Relaxed structures from a DFT study of interstitial H at the basal ⟨a⟩ edge dislocation in Ru (P63/mmc)

They can include metastable forms and reference structures, such as a clean host or a free molecule. Learned potentials proposed many of the starting structures, and made any amorphous part.

The defect in the dipole's cell (HRu744), relaxed in PBEsol with the first 490 atoms held:
745
Lattice="41.8698 0 0 0.0729 25.5336 2.3305 0 0 9.3219" pbc="T T T"
Ru 9.901 5.577 0.554
Ru 4.471 1.298 0.74
Ru 15.733 1.311 0.733
Ru 7.262 1.406 0.698
Ru 10.095 1.443 0.69
Ru 12.938 1.419 0.696
Ru 4.173 5.471 0.749
Ru 16.022 5.474 0.738
Ru 7.103 5.578 0.681
Ru 13.245 5.621 0.669
Ru 37.989 0.869 0.803
Ru 40.768 1.008 0.784
Ru 1.676 1.15 0.764
Ru 18.534 1.159 0.763
Ru 35.134 4.976 0.785
Ru 37.849 5.077 0.781
Ru 21.541 5.201 0.775
Ru 40.57 5.202 0.775
Ru 1.43 5.335 0.768
Ru 18.815 5.339 0.767
Ru 8.628 3.496 1.405
Ru 11.547 3.532 1.365
Ru 0.19 3.17 1.537
Ru 20.036 3.173 1.536
Ru 2.963 3.311 1.514
Ru 17.249 3.324 1.504
Ru 5.788 3.47 1.456
Ru 14.428 3.473 1.461
Ru 31.063 7.032 1.546
Ru 25.691 7.139 1.548
Ru 28.376 7.061 1.546
Ru 33.751 7.065 1.547
Ru 36.436 7.144 1.549
Ru 33.706 11.315 1.518
Ru 36.339 11.405 1.531
Ru 38.963 11.541 1.546
Ru 38.817 15.85 1.534
Ru 36.548 2.911 1.566
Ru 39.3 3.033 1.553
Ru 23.013 7.254 1.551
Ru 39.115 7.257 1.551
Ru 20.35 7.39 1.56
Ru 41.782 7.389 1.557
Ru 2.553 7.53 1.575
Ru 17.712 7.539 1.58
Ru 5.15 7.698 1.622
Ru 15.136 7.723 1.636
Ru 20.576 11.691 1.563
Ru 41.578 11.687 1.561
Ru 2.316 11.837 1.58
Ru 17.971 11.848 1.583
Ru 4.92 11.984 1.602
Ru 15.368 11.998 1.605
Ru 7.533 12.089 1.621
Ru 10.146 12.115 1.636
Ru 12.755 12.094 1.623
Ru 41.43 16 1.55
Ru 2.19 16.139 1.56
Ru 18.112 16.15 1.561
Ru 4.835 16.262 1.568
Ru 7.493 16.35 1.574
Ru 15.468 16.273 1.569
Ru 10.153 16.38 1.577
Ru 12.812 16.356 1.575
Ru 7.663 7.888 1.708
Ru 12.62 7.874 1.74
Ru 10.159 7.818 1.769
Ru 11.422 5.6 2.842
Ru 8.68 5.588 2.918
Ru 8.665 1.425 3.028
Ru 11.523 1.447 3.008
Ru 14.332 1.374 3.049
Ru 5.598 5.536 3.048
Ru 39.378 0.937 3.123
Ru 0.287 1.079 3.105
Ru 3.072 1.224 3.084
Ru 17.135 1.235 3.081
Ru 5.876 1.366 3.051
Ru 33.775 4.941 3.117
Ru 36.492 5.023 3.114
Ru 22.904 5.135 3.109
Ru 39.209 5.138 3.109
Ru 0.062 5.268 3.103
Ru 20.179 5.269 3.102
Ru 2.804 5.402 3.094
Ru 17.424 5.408 3.087
Ru 14.637 5.551 3.055
Ru 28.409 9.181 3.082
Ru 31.069 9.156 3.08
Ru 33.728 9.185 3.083
Ru 25.753 9.265 3.088
Ru 36.386 9.271 3.089
Ru 23.11 9.389 3.096
Ru 39.031 9.393 3.096
Ru 20.483 9.535 3.108
Ru 41.662 9.532 3.106
Ru 2.405 9.682 3.123
Ru 17.877 9.694 3.126
Ru 36.302 13.548 3.054
Ru 38.906 13.695 3.076
Ru 41.514 13.845 3.095
Ru 2.259 13.991 3.11
Ru 18.035 14.002 3.112
Ru 4.883 14.128 3.126
Ru 15.413 14.139 3.127
Ru 7.516 14.218 3.138
Ru 12.781 14.225 3.141
Ru 10.149 14.255 3.145
Ru 38.666 18.003 3.083
Ru 41.309 18.143 3.099
Ru 2.106 18.274 3.105
Ru 4.784 18.389 3.108
Ru 15.529 18.399 3.109
Ru 7.47 18.469 3.11
Ru 10.157 18.503 3.111
Ru 12.845 18.476 3.11
Ru 41.029 22.362 3.119
Ru 1.918 22.499 3.104
Ru 4.67 22.621 3.091
Ru 15.664 22.633 3.09
Ru 7.418 22.709 3.08
Ru 10.166 22.745 3.076
Ru 12.916 22.717 3.08
Ru 4.992 9.849 3.151
Ru 15.295 9.866 3.158
Ru 7.577 9.971 3.202
Ru 10.145 9.992 3.228
Ru 12.716 9.982 3.209
Ru 10.095 3.496 3.707
Ru 12.965 3.523 3.729
Ru 4.374 3.387 3.818
Ru 15.847 3.402 3.819
Ru 7.219 3.535 3.766
Ru 6.004 24.78 3.836
Ru 14.339 24.794 3.835
Ru 8.776 24.852 3.818
Ru 11.563 24.857 3.816
Ru 37.924 2.969 3.89
Ru 40.679 3.101 3.876
Ru 1.574 3.241 3.858
Ru 18.645 3.248 3.851
Ru 29.719 7.038 3.877
Ru 32.407 7.041 3.877
Ru 27.032 7.095 3.877
Ru 35.094 7.098 3.878
Ru 24.351 7.192 3.88
Ru 37.776 7.198 3.88
Ru 21.679 7.32 3.885
Ru 40.451 7.322 3.884
Ru 1.236 7.458 3.894
Ru 19.028 7.463 3.896
Ru 3.858 7.61 3.922
Ru 16.419 7.627 3.931
Ru 35.023 11.35 3.854
Ru 37.652 11.47 3.869
Ru 21.881 11.614 3.884
Ru 40.271 11.614 3.884
Ru 1.012 11.762 3.901
Ru 19.273 11.769 3.903
Ru 3.618 11.914 3.922
Ru 16.671 11.926 3.925
Ru 6.225 12.043 3.942
Ru 14.065 12.057 3.946
Ru 40.121 15.926 3.873
Ru 0.873 16.07 3.886
Ru 3.511 16.205 3.895
Ru 16.792 16.215 3.895
Ru 6.163 16.311 3.901
Ru 14.141 16.321 3.902
Ru 8.823 16.374 3.906
Ru 11.482 16.376 3.906
Ru 39.795 20.197 3.889
Ru 0.649 20.329 3.881
Ru 3.369 20.455 3.876
Ru 16.955 20.466 3.876
Ru 6.086 20.557 3.871
Ru 8.803 20.618 3.868
Ru 11.521 20.618 3.868
Ru 14.239 20.567 3.871
Ru 39.541 24.381 3.892
Ru 0.451 24.524 3.873
Ru 3.228 24.663 3.855
Ru 17.116 24.674 3.852
Ru 6.408 7.809 3.983
Ru 13.884 7.835 4.021
Ru 8.841 12.116 3.961
Ru 11.449 12.112 3.962
Ru 8.9 7.882 4.086
Ru 11.399 7.853 4.086
Ru 10.269 5.571 5.209
Ru 13.051 5.58 5.301
Ru 40.768 1.008 5.445
Ru 1.677 1.151 5.426
Ru 18.533 1.158 5.423
Ru 4.471 1.296 5.399
Ru 15.732 1.314 5.398
Ru 7.263 1.408 5.362
Ru 10.099 1.441 5.35
Ru 12.938 1.415 5.354
Ru 35.133 4.976 5.447
Ru 37.85 5.078 5.442
Ru 21.542 5.2 5.436
Ru 40.57 5.203 5.437
Ru 1.424 5.335 5.429
Ru 18.805 5.34 5.428
Ru 4.2 5.466 5.408
Ru 16.055 5.485 5.403
Ru 6.974 5.611 5.356
Ru 27.08 9.217 5.416
Ru 29.738 9.161 5.411
Ru 32.398 9.161 5.412
Ru 35.058 9.222 5.416
Ru 24.429 9.324 5.422
Ru 37.711 9.328 5.423
Ru 21.794 9.461 5.431
Ru 40.349 9.462 5.431
Ru 1.101 9.605 5.444
Ru 19.177 9.613 5.447
Ru 37.604 13.618 5.395
Ru 40.21 13.77 5.416
Ru 0.951 13.918 5.433
Ru 19.341 13.926 5.434
Ru 3.57 14.062 5.449
Ru 39.986 18.074 5.423
Ru 0.77 18.21 5.434
Ru 3.444 18.335 5.437
Ru 16.87 18.346 5.438
Ru 6.126 18.435 5.439
Ru 14.188 18.442 5.44
Ru 8.813 18.493 5.441
Ru 11.502 18.498 5.441
Ru 0.54 22.431 5.442
Ru 3.295 22.563 5.428
Ru 17.041 22.574 5.428
Ru 6.044 22.671 5.416
Ru 8.793 22.734 5.408
Ru 11.54 22.739 5.406
Ru 14.29 22.681 5.415
Ru 37.99 0.869 5.463
Ru 3.703 9.761 5.466
Ru 16.585 9.782 5.469
Ru 6.28 9.925 5.505
Ru 14.003 9.938 5.516
Ru 16.725 14.076 5.45
Ru 6.198 14.183 5.463
Ru 8.833 14.246 5.474
Ru 14.098 14.19 5.466
Ru 11.465 14.251 5.474
Ru 39.644 22.291 5.46
Ru 8.864 9.995 5.552
Ru 11.425 9.997 5.553
Ru 8.654 3.524 6.037
Ru 5.778 3.46 6.131
Ru 11.563 3.492 6.06
Ru 14.411 3.491 6.104
Ru 10.173 24.868 6.145
Ru 36.549 2.911 6.227
Ru 39.301 3.033 6.214
Ru 0.189 3.17 6.199
Ru 20.034 3.174 6.195
Ru 2.968 3.313 6.171
Ru 17.253 3.323 6.17
Ru 31.063 7.032 6.207
Ru 25.691 7.139 6.209
Ru 28.375 7.061 6.207
Ru 33.75 7.065 6.208
Ru 36.436 7.144 6.209
Ru 23.013 7.254 6.212
Ru 39.115 7.258 6.212
Ru 20.35 7.39 6.219
Ru 41.782 7.389 6.219
Ru 2.556 7.528 6.234
Ru 17.717 7.541 6.242
Ru 33.706 11.316 6.179
Ru 36.338 11.404 6.192
Ru 38.963 11.541 6.207
Ru 20.576 11.691 6.224
Ru 41.578 11.687 6.222
Ru 2.316 11.837 6.241
Ru 17.971 11.849 6.244
Ru 38.818 15.85 6.194
Ru 41.43 15.999 6.211
Ru 2.19 16.139 6.221
Ru 18.112 16.15 6.222
Ru 4.835 16.262 6.229
Ru 7.493 16.349 6.235
Ru 15.468 16.273 6.23
Ru 10.152 16.38 6.238
Ru 12.812 16.356 6.235
Ru 41.158 20.264 6.215
Ru 2.01 20.394 6.209
Ru 4.727 20.509 6.204
Ru 15.597 20.52 6.204
Ru 7.445 20.594 6.2
Ru 10.162 20.626 6.198
Ru 12.879 20.6 6.2
Ru 40.931 24.453 6.213
Ru 1.84 24.595 6.194
Ru 4.617 24.726 6.174
Ru 15.727 24.736 6.174
Ru 7.388 24.823 6.159
Ru 12.949 24.831 6.153
Ru 5.148 7.696 6.282
Ru 15.139 7.734 6.302
Ru 4.92 11.984 6.263
Ru 15.369 11.998 6.266
Ru 7.533 12.088 6.28
Ru 10.145 12.115 6.297
Ru 12.755 12.094 6.286
Ru 10.139 7.82 6.431
Ru 7.669 7.877 6.381
Ru 12.633 7.89 6.387
Ru 8.727 5.606 7.514
Ru 11.46 5.591 7.553
Ru 3.073 1.223 7.745
Ru 17.135 1.237 7.741
Ru 5.872 1.363 7.715
Ru 8.673 1.441 7.674
Ru 11.529 1.432 7.689
Ru 14.325 1.382 7.705
Ru 5.578 5.539 7.727
Ru 14.614 5.551 7.693
Ru 28.409 9.181 7.743
Ru 31.068 9.156 7.74
Ru 33.728 9.184 7.744
Ru 25.753 9.266 7.749
Ru 36.302 13.548 7.715
Ru 38.906 13.695 7.737
Ru 38.669 18.001 7.742
Ru 7.418 22.709 7.742
Ru 10.167 22.744 7.737
Ru 12.915 22.716 7.74
Ru 39.378 0.937 7.785
Ru 0.286 1.079 7.766
Ru 33.775 4.941 7.779
Ru 36.492 5.023 7.775
Ru 22.904 5.135 7.77
Ru 39.209 5.138 7.77
Ru 0.06 5.268 7.764
Ru 20.178 5.269 7.763
Ru 2.807 5.401 7.752
Ru 17.427 5.41 7.752
Ru 36.386 9.271 7.75
Ru 23.109 9.389 7.757
Ru 39.031 9.393 7.757
Ru 20.483 9.535 7.768
Ru 41.662 9.532 7.768
Ru 2.405 9.682 7.783
Ru 17.878 9.694 7.788
Ru 4.992 9.846 7.812
Ru 15.296 9.871 7.82
Ru 41.515 13.844 7.756
Ru 2.259 13.991 7.771
Ru 18.035 14.002 7.772
Ru 4.883 14.127 7.786
Ru 15.413 14.14 7.789
Ru 7.516 14.219 7.8
Ru 12.781 14.225 7.801
Ru 10.149 14.255 7.806
Ru 41.309 18.143 7.761
Ru 2.105 18.275 7.767
Ru 4.785 18.389 7.769
Ru 15.53 18.399 7.77
Ru 7.469 18.47 7.771
Ru 10.158 18.503 7.772
Ru 12.845 18.476 7.771
Ru 41.028 22.362 7.781
Ru 1.919 22.499 7.765
Ru 4.671 22.622 7.751
Ru 15.664 22.633 7.752
Ru 7.572 9.978 7.861
Ru 10.147 9.992 7.889
Ru 12.711 9.979 7.872
Ru 7.233 3.523 8.403
Ru 10.09 3.501 8.373
Ru 12.978 3.547 8.415
Ru 40.678 3.101 8.538
Ru 1.576 3.241 8.517
Ru 18.647 3.249 8.515
Ru 4.365 3.387 8.488
Ru 15.836 3.402 8.469
Ru 29.719 7.039 8.538
Ru 32.407 7.04 8.538
Ru 27.032 7.094 8.539
Ru 35.094 7.1 8.539
Ru 24.351 7.193 8.541
Ru 37.776 7.197 8.541
Ru 21.679 7.32 8.545
Ru 40.451 7.322 8.545
Ru 35.023 11.352 8.515
Ru 37.652 11.469 8.53
Ru 21.881 11.613 8.545
Ru 40.271 11.614 8.545
Ru 40.12 15.926 8.534
Ru 0.873 16.071 8.547
Ru 39.789 20.197 8.549
Ru 0.649 20.33 8.542
Ru 3.37 20.455 8.537
Ru 16.956 20.466 8.537
Ru 6.086 20.557 8.532
Ru 8.803 20.615 8.529
Ru 11.521 20.622 8.529
Ru 14.238 20.566 8.532
Ru 0.45 24.524 8.534
Ru 3.229 24.663 8.515
Ru 17.116 24.675 8.513
Ru 6.003 24.781 8.498
Ru 8.778 24.85 8.479
Ru 14.338 24.793 8.495
Ru 11.565 24.858 8.479
Ru 37.923 2.969 8.551
Ru 1.237 7.458 8.554
Ru 19.03 7.463 8.559
Ru 3.858 7.607 8.583
Ru 16.42 7.631 8.595
Ru 1.012 11.762 8.562
Ru 19.273 11.769 8.564
Ru 3.618 11.912 8.583
Ru 16.671 11.928 8.587
Ru 6.224 12.047 8.604
Ru 8.841 12.112 8.62
Ru 11.449 12.118 8.625
Ru 14.064 12.053 8.607
Ru 3.511 16.204 8.556
Ru 16.792 16.216 8.557
Ru 6.163 16.312 8.562
Ru 14.141 16.32 8.564
Ru 8.823 16.373 8.567
Ru 11.483 16.377 8.567
Ru 39.541 24.382 8.554
Ru 6.411 7.811 8.66
Ru 13.888 7.837 8.66
Ru 8.905 7.877 8.739
Ru 11.405 7.865 8.753
Ru 27.08 9.218 10.076
Ru 29.738 9.159 10.072
Ru 32.398 9.162 10.073
Ru 35.058 9.221 10.077
Ru 24.429 9.323 10.083
Ru 37.71 9.328 10.084
Ru 21.794 9.461 10.093
Ru 40.349 9.461 10.092
Ru 1.102 9.605 10.105
Ru 19.177 9.613 10.107
Ru 3.701 9.763 10.126
Ru 16.581 9.779 10.133
Ru 37.604 13.62 10.057
Ru 40.21 13.77 10.077
Ru 0.951 13.918 10.094
Ru 19.341 13.926 10.095
Ru 3.57 14.063 10.11
Ru 16.725 14.075 10.112
Ru 6.198 14.181 10.124
Ru 8.833 14.248 10.134
Ru 11.465 14.249 10.136
Ru 14.098 14.192 10.126
Ru 39.985 18.074 10.086
Ru 0.77 18.21 10.094
Ru 3.444 18.335 10.098
Ru 16.87 18.346 10.099
Ru 6.126 18.434 10.101
Ru 14.188 18.444 10.101
Ru 8.813 18.495 10.102
Ru 11.502 18.497 10.102
Ru 39.642 22.291 10.123
Ru 0.54 22.431 10.102
Ru 3.295 22.563 10.089
Ru 17.041 22.575 10.089
Ru 6.044 22.671 10.077
Ru 8.793 22.735 10.068
Ru 11.541 22.739 10.069
Ru 14.289 22.68 10.076
Ru 6.283 9.923 10.167
Ru 14.004 9.938 10.177
Ru 8.863 10.001 10.21
Ru 11.424 9.991 10.218
Ru 4.617 24.724 10.837
Ru 15.725 24.739 10.833
Ru 7.392 24.823 10.816
Ru 12.953 24.833 10.817
Ru 10.167 24.869 10.807
Ru 41.159 20.264 10.876
Ru 2.01 20.394 10.87
Ru 4.728 20.509 10.865
Ru 15.597 20.52 10.865
Ru 7.445 20.593 10.861
Ru 10.162 20.626 10.859
Ru 12.88 20.6 10.861
Ru 40.932 24.453 10.874
Ru 1.84 24.595 10.855
Ru 26.884 0.74 0.822
Ru 29.659 0.676 0.838
Ru 32.445 0.689 0.839
Ru 35.219 0.756 0.82
Ru 24.106 0.861 0.805
Ru 21.321 1.008 0.784
Ru 29.698 4.915 0.788
Ru 32.416 4.92 0.789
Ru 26.982 4.971 0.785
Ru 24.265 5.072 0.781
Ru 31.071 15.541 1.429
Ru 28.507 15.553 1.442
Ru 28.44 11.31 1.516
Ru 31.072 11.279 1.511
Ru 25.808 11.395 1.528
Ru 23.186 11.535 1.545
Ru 33.647 15.555 1.46
Ru 25.921 15.661 1.494
Ru 36.228 15.688 1.506
Ru 23.34 15.842 1.53
Ru 20.736 16.003 1.55
Ru 28.306 2.819 1.577
Ru 31.052 2.793 1.58
Ru 33.802 2.828 1.575
Ru 25.557 2.904 1.565
Ru 22.801 3.03 1.552
H 28.183 20.722 2.405
Ru 28.574 17.633 2.925
Ru 31.069 17.701 2.891
Ru 33.548 17.654 2.944
Ru 28.465 13.439 3.031
Ru 31.076 13.417 3.021
Ru 33.689 13.444 3.038
Ru 26.068 17.788 3.02
Ru 36.07 17.838 3.038
Ru 25.494 0.799 3.141
Ru 36.604 0.809 3.143
Ru 22.713 0.934 3.124
Ru 19.928 1.083 3.104
Ru 28.34 4.937 3.118
Ru 31.057 4.91 3.119
Ru 25.623 5.017 3.114
Ru 25.85 13.536 3.05
Ru 23.248 13.687 3.073
Ru 20.644 13.847 3.094
Ru 23.497 17.993 3.074
Ru 20.867 18.149 3.098
Ru 18.206 18.285 3.106
Ru 23.97 22.213 3.147
Ru 38.254 22.219 3.147
Ru 21.184 22.364 3.122
Ru 18.419 22.509 3.105
Ru 28.274 0.702 3.163
Ru 31.051 0.671 3.172
Ru 33.835 0.715 3.159
Ru 26.803 22.039 3.226
Ru 35.45 22.077 3.187
Ru 32.579 22.015 3.277
Ru 29.713 22.057 3.267
Ru 29.756 11.285 3.844
Ru 32.388 11.29 3.844
Ru 29.794 15.541 3.764
Ru 32.357 15.533 3.769
Ru 27.214 15.593 3.8
Ru 34.94 15.609 3.815
Ru 24.631 15.751 3.848
Ru 29.679 2.797 3.911
Ru 32.427 2.802 3.909
Ru 26.931 2.855 3.902
Ru 35.176 2.865 3.902
Ru 24.18 2.963 3.89
Ru 21.421 3.1 3.875
Ru 27.124 11.348 3.852
Ru 24.496 11.461 3.867
Ru 37.518 15.772 3.853
Ru 22.042 15.924 3.871
Ru 19.425 16.078 3.887
Ru 25.149 20.043 3.92
Ru 37.025 20.066 3.91
Ru 22.416 20.199 3.888
Ru 19.675 20.339 3.882
Ru 25.494 24.216 3.92
Ru 36.751 24.239 3.92
Ru 22.688 24.378 3.894
Ru 19.9 24.529 3.872
Ru 34.243 19.931 3.965
Ru 28.291 24.117 3.965
Ru 31.134 24.1 3.969
Ru 33.962 24.13 3.954
Ru 28.28 19.924 4.117
Ru 31.032 19.959 4.119
Ru 32.308 17.646 5.232
Ru 29.806 17.699 5.23
Ru 27.326 17.689 5.293
Ru 34.805 17.729 5.335
Ru 21.32 1.009 5.445
Ru 29.698 4.918 5.45
Ru 32.416 4.917 5.449
Ru 26.981 4.97 5.446
Ru 24.265 5.072 5.442
Ru 29.77 13.425 5.355
Ru 32.379 13.417 5.358
Ru 27.155 13.478 5.372
Ru 34.996 13.49 5.376
Ru 24.549 13.61 5.392
Ru 21.947 13.768 5.414
Ru 24.796 17.907 5.387
Ru 37.36 17.923 5.397
Ru 22.189 18.074 5.421
Ru 19.54 18.219 5.433
Ru 19.799 22.438 5.442
Ru 26.883 0.74 5.482
Ru 29.659 0.679 5.501
Ru 32.446 0.687 5.499
Ru 35.218 0.757 5.481
Ru 24.105 0.863 5.465
Ru 25.37 22.131 5.497
Ru 36.851 22.147 5.499
Ru 22.574 22.29 5.466
Ru 28.268 22.026 5.599
Ru 31.15 22.044 5.609
Ru 34.016 22.007 5.551
Ru 31.073 15.539 6.091
Ru 28.503 15.554 6.106
Ru 33.643 15.562 6.119
Ru 28.304 2.819 6.238
Ru 31.053 2.792 6.241
Ru 33.802 2.828 6.237
Ru 25.556 2.904 6.228
Ru 22.801 3.03 6.213
Ru 28.44 11.311 6.176
Ru 31.071 11.279 6.172
Ru 25.808 11.397 6.19
Ru 23.186 11.536 6.206
Ru 25.921 15.664 6.16
Ru 36.228 15.686 6.168
Ru 23.34 15.842 6.191
Ru 20.736 16.004 6.21
Ru 23.792 20.127 6.23
Ru 38.418 20.129 6.225
Ru 21.039 20.269 6.215
Ru 18.315 20.404 6.21
Ru 24.086 24.301 6.236
Ru 38.149 24.31 6.234
Ru 21.292 24.455 6.213
Ru 18.508 24.603 6.193
Ru 26.58 19.985 6.261
Ru 35.628 19.998 6.269
Ru 29.708 24.089 6.314
Ru 32.563 24.114 6.29
Ru 26.889 24.162 6.27
Ru 35.351 24.172 6.267
Ru 32.595 19.95 6.389
Ru 29.832 19.949 6.459
Ru 31.054 17.713 7.549
Ru 33.554 17.649 7.613
Ru 28.596 17.662 7.579
Ru 28.465 13.441 7.694
Ru 31.074 13.418 7.682
Ru 33.688 13.445 7.697
Ru 25.851 13.536 7.712
Ru 23.249 13.689 7.734
Ru 26.078 17.81 7.678
Ru 36.069 17.836 7.699
Ru 23.505 17.998 7.738
Ru 28.268 0.7 7.823
Ru 31.056 0.668 7.832
Ru 33.831 0.715 7.822
Ru 25.496 0.797 7.807
Ru 36.604 0.81 7.802
Ru 22.713 0.935 7.785
Ru 19.927 1.083 7.765
Ru 28.34 4.937 7.778
Ru 31.057 4.91 7.78
Ru 25.623 5.017 7.775
Ru 20.645 13.847 7.755
Ru 20.868 18.148 7.758
Ru 18.206 18.285 7.767
Ru 23.971 22.213 7.814
Ru 38.257 22.221 7.803
Ru 21.183 22.366 7.782
Ru 18.419 22.508 7.766
Ru 32.601 22.039 7.913
Ru 26.796 22.063 7.857
Ru 35.438 22.067 7.86
Ru 29.689 21.997 7.959
Ru 29.795 15.542 8.419
Ru 32.356 15.533 8.431
Ru 21.42 3.1 8.536
Ru 27.123 11.345 8.513
Ru 29.756 11.287 8.503
Ru 32.388 11.287 8.505
Ru 24.496 11.462 8.528
Ru 27.214 15.599 8.459
Ru 34.937 15.612 8.475
Ru 24.637 15.757 8.506
Ru 37.52 15.77 8.514
Ru 22.042 15.925 8.532
Ru 19.426 16.078 8.547
Ru 19.677 20.338 8.542
Ru 19.9 24.53 8.533
Ru 29.679 2.797 8.57
Ru 32.427 2.803 8.571
Ru 26.931 2.855 8.563
Ru 35.176 2.865 8.563
Ru 24.18 2.963 8.551
Ru 27.974 19.906 8.632
Ru 34.128 19.96 8.64
Ru 25.198 20.063 8.583
Ru 37.05 20.061 8.569
Ru 22.401 20.198 8.551
Ru 28.289 24.116 8.621
Ru 31.133 24.094 8.626
Ru 33.964 24.133 8.618
Ru 25.487 24.228 8.583
Ru 36.751 24.237 8.578
Ru 22.686 24.379 8.554
Ru 31.349 19.949 8.767
Ru 32.307 17.649 9.903
Ru 29.806 17.675 9.887
Ru 29.771 13.417 10.013
Ru 32.38 13.421 10.02
Ru 27.156 13.482 10.032
Ru 34.997 13.487 10.036
Ru 27.329 17.694 9.974
Ru 34.803 17.728 9.985
Ru 24.792 17.904 10.04
Ru 24.548 13.607 10.052
Ru 21.947 13.769 10.075
Ru 37.361 17.926 10.057
Ru 22.187 18.075 10.081
Ru 19.54 18.218 10.094
Ru 22.57 22.29 10.124
Ru 19.799 22.439 10.104
Ru 28.248 21.994 10.205
Ru 34.006 22.021 10.233
Ru 25.373 22.142 10.166
Ru 36.859 22.147 10.153
Ru 31.164 22.035 10.258
Ru 26.537 19.954 10.922
Ru 35.643 19.997 10.915
Ru 23.788 20.127 10.884
Ru 38.417 20.13 10.888
Ru 21.037 20.27 10.877
Ru 18.315 20.404 10.87
Ru 26.894 24.149 10.935
Ru 29.705 24.104 10.947
Ru 35.355 24.175 10.926
Ru 24.083 24.302 10.898
Ru 38.148 24.311 10.896
Ru 21.293 24.455 10.874
Ru 18.507 24.604 10.854
Ru 32.557 24.1 10.963
Ru 29.876 19.925 11.099
Ru 32.586 19.937 11.095
